Relaxed structures: amorphous Hf61Zr23Si16 oxynitride with 9% N

A learned potential made each cell by melting and quenching, and DFT then relaxed it at 0 K.

A cell of the glass, with its volume free (Hf21N6O59Si5Zr8), relaxed in r2SCAN+rVV10:
99
Lattice="10.6547 0 0 0 10.6547 0 0 0 10.6547" pbc="T T T"
O 3.372 5.044 0.001
O 6.391 5.781 0.128
O 0.649 6.383 0.115
O 8.777 7.073 0.089
O 2.751 7.524 0.232
O 10.553 3.92 0.301
Zr 4.818 7.13 0.445
O 9.277 9.512 1.026
O 4.498 0.342 1.102
O 7.539 2.208 1.346
O 6.564 8.147 1.347
O 4.429 3.031 1.388
O 0.802 1.368 1.484
Zr 6.21 3.942 1.453
Zr 9.818 2.428 1.698
Zr 10.334 5.569 1.693
O 8.267 4.822 1.767
Si 2.196 7.505 1.796
Hf 2.96 1.461 1.881
O 0.841 8.391 1.85
Hf 7.407 6.595 2.244
O 5.304 5.85 2.258
O 3.655 7.901 2.466
O 1.738 6.099 2.55
O 2.478 10.429 2.745
O 9.294 7.113 2.855
Zr 9.744 9.111 2.884
N 0.093 3.932 2.954
Hf 7.007 1.258 3.175
O 6.29 3.145 3.383
O 8.968 1.876 3.503
O 2.909 2.76 3.501
O 7.879 9.977 3.461
O 4.925 0.838 3.754
Hf 1.999 4.482 3.851
Hf 3.736 9.727 3.974
O 6.79 6.273 4.147
Hf 4.685 6.737 4.125
O 5.518 8.685 4.075
O 0.129 10.128 4.228
Hf 4.707 2.962 4.713
N 3.785 4.977 4.849
Zr 9.941 3.162 4.874
O 3.088 7.94 4.949
Hf 6.93 9.483 5.242
O 6.931 1.079 5.285
Si 0.857 0.048 5.529
O 9.123 4.939 5.475
O 0.736 1.647 5.605
N 1.034 4.188 5.642
O 2.503 10.329 5.592
O 7.959 7.898 5.835
O 5.944 4.158 5.889
O 0.124 7.501 5.857
Hf 7.386 5.823 6.041
O 5.292 6.915 6.217
N 3.794 2.175 6.375
O 8.957 2.347 6.407
Si 7.904 1.188 6.616
Hf 1.957 8.285 6.635
O 8.436 10.278 6.605
Hf 0.127 5.743 6.689
O 5.493 9.822 6.69
O 0.404 9.806 6.82
Zr 1.934 2.758 7.039
Hf 4.474 5.191 6.967
O 2.324 6.295 7.142
Hf 9.35 8.516 7.341
Hf 3.891 0.39 7.4
O 9.009 6.311 7.583
O 3.343 9.054 7.835
O 6.417 5.369 7.881
O 7.136 1.451 7.992
Hf 5.292 8.18 8.015
O 2.097 0.992 8.104
O 3.178 4.088 8.268
O 0.667 7.696 8.468
O 0.302 2.591 8.551
O 0.517 4.991 8.604
N 7.285 7.939 8.578
O 4.27 6.611 8.845
O 4.626 0.962 9.198
O 8.663 3.978 9.216
Hf 7.753 5.979 9.239
O 9.359 9.382 9.18
Si 10.286 3.831 9.349
Hf 2.217 6.102 9.311
Hf 7.622 2.037 9.791
Zr 0.871 1.026 9.921
Hf 3.997 3.262 10.027
N 5.225 8.945 9.985
O 6.053 3.289 10.076
O 1.329 9.859 10.201
O 6.823 0.237 10.448
O 9.5 1.576 10.376
Hf 0.059 8.386 10.38
Hf 7.603 8.943 10.361
Si 5.162 10.581 10.373
O 2.519 2.071 10.572

A cell of the glass, with its volume free (Hf21N6O61Si6Zr8), relaxed in r2SCAN+rVV10:
102
Lattice="10.8277 0 0 0 10.8277 0 0 0 10.8277" pbc="T T T"
O 5.016 1.524 0.026
Hf 5.022 10.446 0.037
Zr 8.334 8.634 0.092
O 7.006 6.904 0.481
O 9.285 5.05 0.714
Hf 2.773 5.059 0.72
O 3.325 7.04 0.684
O 6.829 9.933 0.827
O 7.835 2.016 0.864
O 0.98 8.412 1.045
O 10.409 2.329 1.172
Zr 10.538 6.713 1.314
Hf 1.62 2.096 1.451
O 9.124 7.958 1.794
Hf 2.916 8.631 1.834
O 1.206 0.157 1.937
O 4.557 4.813 1.898
Hf 8.774 3.573 2.01
O 4.256 10.181 1.97
Hf 6.014 6.183 2.129
Zr 7.966 0.331 2.258
N 2.02 4.042 2.467
O 7.199 4.707 2.516
O 3.351 1.771 2.785
O 4.32 7.569 2.898
N 1.039 6.617 3.053
O 9.477 10.429 3.232
O 8.301 2.062 3.396
O 9.992 4.227 3.381
Hf 3.973 3.557 3.47
O 6.572 0.049 3.563
O 1.774 9.172 3.568
Hf 4.621 0.345 3.745
Si 1.632 5.161 3.694
Hf 0.422 10.816 3.785
O 0.386 1.956 4.11
O 5.501 2.306 4.202
Si 1.087 7.83 4.214
O 3.16 5.58 4.325
O 6.035 6.471 4.285
Si 10.617 3.41 4.644
O 10.458 8.29 4.737
Hf 4.293 7.353 4.891
O 4.436 9.371 4.906
Hf 7.351 2.134 5.138
N 0.955 4.546 5.14
O 3.51 3.468 5.422
O 2.101 7.619 5.496
O 3.783 0.779 5.565
O 8.553 6.724 5.702
O 9.425 3.144 5.772
O 6.717 3.848 5.885
O 0.656 10.439 5.939
Si 9.437 8.023 6.009
Zr 6.853 5.818 6.055
O 8.68 9.382 6.355
N 6.395 0.819 6.515
Hf 2.464 4.952 6.536
O 4.613 5.877 6.607
Hf 4.619 2.357 6.665
O 5.899 8.378 6.8
Hf 4.62 10.229 6.831
O 1.012 2.065 7.075
Si 0.211 0.645 7.168
O 10.496 7.657 7.228
Hf 1.408 8.798 7.247
N 9.453 1.079 7.604
O 3.303 8.97 7.725
Hf 7.829 10.674 7.669
Hf 10.038 3.344 7.808
O 2.121 6.68 7.828
O 3.418 3.679 7.871
O 0.931 4.505 7.91
O 3.734 1.068 8.017
O 6.941 5.896 8.109
O 5.763 3.081 8.265
O 9.446 5.261 8.312
Si 6.115 8.367 8.412
O 0.911 10.572 8.37
Zr 5.105 5.028 8.617
Hf 0.273 6.304 8.808
O 5.501 9.884 8.83
Zr 2.197 2.208 8.932
O 7.646 8.669 8.857
O 5.156 7.332 9.185
O 1.166 8.29 9.28
O 7.489 0.821 9.427
O 0.157 2.474 9.406
O 8.464 3.309 9.385
Hf 3.16 7.542 9.505
O 3.534 5.49 9.682
Hf 8.116 5.451 9.885
Hf 6.532 2.503 10.004
O 9.564 7.128 10.098
Zr 9.421 1.496 10.253
O 6.282 4.531 10.332
O 1.974 0.915 10.541
O 3.267 9.352 10.627
Zr 0.896 9.986 10.586
O 2.526 3.253 10.732
O 1.03 5.827 10.688
N 9.692 10.335 10.78

A cell of the glass, with its volume free (Hf21N6O61Si6Zr8), relaxed in r2SCAN+rVV10:
102
Lattice="10.8592 0 0 0 10.8592 0 0 0 10.8592" pbc="T T T"
Zr 0.3 4.681 0.024
O 2.551 5.109 0.085
O 2.497 8.528 0.221
Si 5.506 2.794 0.421
Hf 6.011 6.075 0.446
O 4.355 10.689 0.621
O 9.131 4.309 0.796
O 2.206 1.153 0.981
O 7.027 2.439 0.962
O 9.808 8.541 1.079
N 7.362 10.467 1.108
Hf 4.331 8.731 1.31
O 9.597 1.51 1.409
O 7.629 6.785 1.507
Hf 0.777 8.492 1.471
O 4.386 2.67 1.557
O 0.813 3.536 1.641
Si 2.732 5.809 1.551
O 1.151 6.395 1.631
N 4.238 6.653 1.584
O 6.127 4.849 2.083
Hf 8.101 8.747 2.081
Hf 0.606 1.671 2.158
O 0.861 10.286 2.326
Hf 3.883 0.951 2.399
Hf 7.889 1.083 2.546
Hf 8.191 4.937 2.541
O 6.022 8.705 2.683
O 2.778 5.344 3.143
N 3.735 9.684 3.1
O 9.045 10.335 3.054
O 5.809 0.964 3.184
O 8.337 3.107 3.387
O 9.848 5.64 3.417
O 1.178 8.054 3.489
Hf 4.926 5.762 3.567
N 2.316 1.152 3.755
Hf 0.792 6.171 3.958
Si 5.046 8.987 3.971
O 8.467 8.18 4.11
Hf 1.892 9.919 4.094
O 0.01 2.175 4.242
O 6.865 5.851 4.327
O 4.614 7.526 4.474
O 5.637 3.293 4.687
Si 1.528 2.081 4.924
O 2.174 3.558 4.866
N 8.128 0.926 4.959
Zr 9.163 9.985 5.029
Zr 6.137 1.433 5.171
O 5.571 9.964 5.185
O 0.302 10.069 5.346
Hf 9.087 2.851 5.365
O 4.315 5.179 5.523
O 10.531 6.913 5.623
Hf 8.463 6.83 5.65
O 8.472 4.758 5.797
O 1.788 5.845 5.797
Si 2.857 4.607 5.887
O 2.806 9.923 6.001
Hf 6.371 4.581 6.079
O 1.621 1.506 6.449
O 7.284 2.725 6.563
O 8.261 8.869 6.567
O 10.407 3.018 6.816
O 6.759 6.534 6.897
Zr 4.564 10.063 7.018
O 5.275 1.097 7.051
O 2.722 3.911 7.332
Zr 1.177 10.439 7.317
Zr 0.596 6.458 7.494
O 10.043 10.786 7.46
O 4.45 8.109 7.595
O 5.327 4.1 7.856
O 9.402 6.619 7.864
O 1.207 8.422 8.091
Hf 0.964 2.823 8.166
Hf 8.445 10.027 8.22
Hf 6.394 2.445 8.403
O 2.542 6.275 8.385
O 6.336 9.702 8.366
Zr 6.212 7.564 8.491
O 0.612 4.794 8.722
O 3.337 10.195 8.734
O 1.315 0.863 8.915
Hf 3.682 4.667 9.088
Zr 3.036 8.041 9.087
O 7.785 3.498 9.232
O 7.783 0.831 9.295
Si 8.976 6.884 9.431
O 8.584 8.499 9.42
O 2.735 2.921 9.555
O 4.751 6.5 9.55
O 7.451 6.308 9.716
O 10.658 2.833 9.95
N 5.204 1.668 9.979
Hf 3.054 1.036 10.063
O 10.239 6.474 10.317
Hf 6.215 10.618 10.416
O 5.319 4.257 10.545
Hf 8.794 2.559 10.608
O 5.676 8.519 10.64

A cell of the glass, with its volume free (Hf21N6O59Si5Zr8), relaxed in r2SCAN+rVV10:
99
Lattice="10.7392 0 0 0 10.7392 0 0 0 10.7392" pbc="T T T"
O 2.918 0.293 0.15
Hf 0.851 0.442 0.077
O 6.052 4.636 0.107
Si 7.396 0.954 0.162
Si 7.252 8.866 0.402
O 0.515 2.499 0.505
O 10.079 7.603 0.733
O 2.203 5.387 0.8
O 4.718 1.919 0.856
O 7.496 7.477 1.23
N 7.574 10.32 1.17
O 7.415 2.067 1.405
Zr 9.136 5.81 1.428
O 4.869 6.729 1.448
Si 3.66 0.913 1.508
O 10.387 10.333 1.473
Hf 5.939 3.429 1.827
Hf 1.742 3.715 1.768
O 10.633 4.619 2.092
O 3.952 4.042 2.161
O 7.403 5.016 2.244
O 2.345 1.583 2.268
O 4.429 10.558 2.354
Zr 3.249 6.341 2.598
Zr 10.571 8.444 2.579
Zr 8.758 0.337 2.803
Hf 6.403 6.685 2.939
O 1.417 7.197 3.015
O 9.523 6.706 3.161
O 6.158 8.646 3.334
O 3.535 8.444 3.446
Si 4.803 9.479 3.509
O 10.328 1.54 3.556
N 2.056 4.566 3.63
O 1.13 9.825 3.587
O 5.826 3.237 3.785
O 9.133 9.298 3.791
Hf 0.231 5.409 4.113
N 4.695 5.999 4.099
Hf 1.513 1.037 4.159
Hf 4.046 3.952 4.31
O 8.096 0.647 4.672
O 3.321 1.984 4.736
O 9.399 4.084 4.665
O 7.241 6.465 4.797
Hf 2.035 8.535 4.933
O 4.955 10.297 4.884
O 0.381 7.3 5.179
Zr 9.402 2.101 5.457
O 2.304 10.529 5.613
O 0.793 2.145 5.789
Hf 7.889 4.839 5.858
Hf 8.595 9.514 5.888
Hf 5.553 7.048 5.967
O 3.708 7.909 5.979
O 0.757 4.868 6.079
O 10.129 0.095 6.243
Hf 4.126 0.743 6.199
O 7.583 2.836 6.162
O 3.568 4.031 6.423
O 6.842 8.568 6.441
O 5.981 5.247 6.706
Hf 1.769 3.398 7.035
O 1.469 8.763 7.016
O 9.132 5.631 7.073
Hf 0.163 6.629 7.087
O 7.656 10.683 7.326
O 5.361 1.956 7.38
O 9.588 8.363 7.387
Zr 0.982 0.039 7.479
O 2.62 1.426 7.522
O 2.207 6.412 7.629
O 9.463 2.532 7.663
Hf 4.919 3.965 7.946
Hf 7.483 1.802 8.032
Hf 3.233 8.274 7.98
N 4.326 10.142 7.975
O 5.197 7.588 8.087
Hf 6.296 9.405 8.352
O 6.935 3.726 8.671
O 1.06 4.124 8.801
O 0.597 1.415 9.011
O 4.12 5.377 9.133
O 3.702 2.972 9.197
O 0.219 6.666 9.184
Zr 4.253 1.108 9.331
O 7.093 6.344 9.388
N 0.708 9.725 9.396
Zr 10.179 3.002 9.511
Hf 10 8.385 9.478
N 6.297 0.739 9.593
Hf 2.108 5.833 9.555
O 8.067 8.993 9.686
Si 7.31 4.82 9.813
O 8.641 1.555 9.935
O 3.173 7.571 9.909
Hf 5.201 6.725 10.175
O 8.825 4.532 10.375
O 5.775 8.735 10.394

A cell of the glass, with its volume free (Hf21N6O61Si6Zr8), relaxed in r2SCAN+rVV10:
102
Lattice="10.7883 0 0 0 10.7883 0 0 0 10.7883" pbc="T T T"
Hf 5.838 7.057 0.023
N 1.651 8.537 0.065
Hf 1.585 3.836 0.246
O 3.14 2.214 0.298
O 10.174 4.003 0.294
N 9.824 9.132 0.277
O 0.535 0.54 0.528
Si 6.109 3.513 0.54
O 4.328 9.597 0.517
Hf 5.985 0.081 0.593
Hf 9.19 0.297 0.597
O 7.735 4.013 0.637
O 6.064 2.012 1.028
Hf 2.647 6.762 0.952
Si 9.126 3.535 1.47
N 2.859 4.799 1.499
Zr 8.484 8.254 1.497
O 9.032 1.984 1.684
O 5.488 4.501 1.699
O 7.042 6.809 1.691
O 7.558 10.163 1.728
O 4.55 7.155 1.815
Zr 0.745 9.298 1.867
O 1.287 2.732 2.149
Hf 3.02 1.568 2.182
O 2.359 10.489 2.332
O 4.922 0.257 2.495
Hf 3.954 9.101 2.462
Si 4.088 4.485 2.609
O 10.116 7.621 2.559
O 2.23 7.951 2.583
O 9.909 10.354 2.569
O 9.563 4.342 2.805
O 5.82 8.698 3.229
O 3.896 3.004 3.314
Hf 5.965 6.723 3.525
O 1.039 5.563 3.69
Hf 0.415 3.351 3.887
N 4.314 5.462 4.009
Hf 9.882 6.211 3.97
O 7.855 6.378 4.248
Zr 6.217 10.465 4.219
O 2.513 1.169 4.471
O 10.363 1.754 4.479
O 0.931 9.704 4.488
O 3.832 9.662 4.51
Zr 9.552 10.734 4.484
O 7.725 0.976 4.682
O 8.013 9.256 4.698
O 5.214 1.424 4.933
Si 2.364 10.402 4.871
Zr 2.49 5.744 5.006
O 1.943 3.64 5.297
O 10.144 4.548 5.304
O 10.051 7.48 5.549
Hf 3.665 2.503 5.575
O 2.566 7.619 5.576
O 5.805 7.595 5.554
O 7.213 3.546 6.026
Hf 7.881 7.665 6.051
Hf 6.606 1.703 6.358
O 5.865 10.286 6.41
Zr 0.851 8.595 6.541
Hf 4.251 8.659 6.45
O 2.486 10.08 6.482
O 10.271 10.467 6.511
Hf 8.935 4.167 6.802
O 1.746 5.432 7.018
O 7.847 5.845 7.111
O 10.179 2.331 7.178
O 2.559 2.102 7.284
N 5.028 2.757 7.297
O 4.577 5.809 7.446
O 8.051 0.733 7.533
Si 9.692 0.798 7.554
Hf 1.152 3.549 7.62
O 7.878 8.638 7.731
Zr 6.108 4.537 7.933
O 2.516 8.029 7.988
O 10.644 8.172 8.139
O 4.898 8.956 8.316
O 10.25 4.744 8.354
Hf 6.739 9.961 8.528
O 7.873 3.573 8.565
Hf 2.985 6.057 8.56
O 10.283 0.396 9.032
Zr 3.88 2.087 9.016
O 2.664 4.068 9.102
O 2.315 0.208 9.282
O 5.126 0.546 9.425
O 0.941 2.441 9.482
O 6.769 5.755 9.617
Hf 3.251 9.153 9.63
Si 0.909 0.843 9.783
Hf 8.771 4.961 9.766
O 5.373 3.595 9.86
Hf 10.764 7.662 9.984
O 7.645 0.339 10.091
N 3.905 7.047 10.108
O 1.279 5.893 10.342
O 6.657 8.795 10.368
O 9.129 6.685 10.704

A cell of the glass, with its volume free (Hf22N6O61Si5Zr8), relaxed in r2SCAN+rVV10:
102
Lattice="10.8647 0 0 0 10.8647 0 0 0 10.8647" pbc="T T T"
Hf 7.022 7.247 0.001
O 5.332 1.526 0.515
O 7.787 0.559 0.617
N 2.571 2.199 0.558
O 2.758 5.24 0.641
N 10.846 4.711 0.687
Hf 1.467 6.714 0.879
Hf 4.074 8.567 0.938
O 10.369 0.362 1.242
Si 5.573 3.023 1.193
O 7.087 3.475 1.503
Hf 1.721 3.786 1.617
O 8.024 6.668 1.633
Zr 2.099 0.612 1.67
O 10.566 7.578 1.705
Si 8.844 0.605 1.784
O 5.807 7.91 1.751
O 3.84 10.22 2.11
Zr 9.677 5.616 2.187
O 2.713 7.742 2.252
O 0.856 2.067 2.509
O 4.909 3.245 2.677
O 0.813 5.573 2.808
O 8.759 10.139 2.788
O 8.649 1.774 2.871
O 1.091 9.968 3.155
Hf 10.283 8.79 3.254
Hf 7.016 3.566 3.538
O 2.598 4.079 3.494
Hf 6.821 7.343 3.463
O 3.026 1.274 3.569
O 6.354 5.465 3.641
O 6.227 1.48 3.741
O 8.934 4.484 3.714
Hf 4.813 0.04 3.771
O 8.799 7.373 4.033
Hf 2.367 8.488 4.102
N 6.438 9.665 4.128
Zr 7.926 0.483 4.399
Hf 0.967 1.67 4.432
Hf 3.843 2.971 4.532
N 0.618 7.629 4.63
O 0.398 3.556 4.734
Hf 1.516 5.519 4.707
O 3.199 6.748 4.882
O 10.006 0.986 5.069
O 3.669 9.739 5.056
O 7.864 2.685 5.313
O 9.687 9.432 5.281
O 5.822 7.295 5.413
O 5.451 3.76 5.515
Zr 9.537 3.954 5.719
O 4.648 1.21 5.76
O 2.353 2.083 5.838
O 1.232 10.67 5.834
Hf 9.753 7.31 5.99
Si 10.494 10.601 6.048
O 2.918 4.504 6.077
O 0.059 5.578 6.134
Hf 4.654 5.812 6.146
Zr 6.149 9.218 6.139
O 7.166 0.38 6.305
O 8.513 5.644 6.536
Hf 3.132 0.093 6.791
Hf 6.282 2.14 6.755
O 7.876 8.463 6.866
O 10.639 2.756 7.127
Hf 1.916 3.296 7.507
N 4.822 9.864 7.536
O 9.973 10.863 7.538
O 5.847 5.147 7.745
O 10.391 8.181 7.707
O 7.794 3.117 7.847
O 3.933 6.738 7.835
O 2.247 9.359 7.977
O 2.609 1.466 8.294
Hf 9.323 1.841 8.36
Hf 7.811 5.243 8.417
O 3.614 3.797 8.609
Zr 8.61 9.178 8.581
O 5.544 1.586 8.668
O 7.95 0.355 8.834
Hf 3.962 8.573 8.8
O 1.114 4.307 8.987
O 9.436 4.41 9.242
O 8.302 7.103 9.227
Zr 0.903 8.558 9.247
Zr 4.682 5.366 9.477
Hf 3.86 2.181 9.823
O 10.521 1.552 9.861
Si 10.819 4.977 9.871
O 0.312 6.619 9.873
O 10.132 9.657 9.979
Hf 6.37 0.204 10.112
O 6.647 5.397 10.136
O 7.139 9.142 10.084
O 5.015 7.328 10.225
O 4.577 9.964 10.336
N 2.511 7.996 10.431
Si 10.822 0.157 10.576
O 1.484 10.51 10.692
O 4.837 3.801 10.82
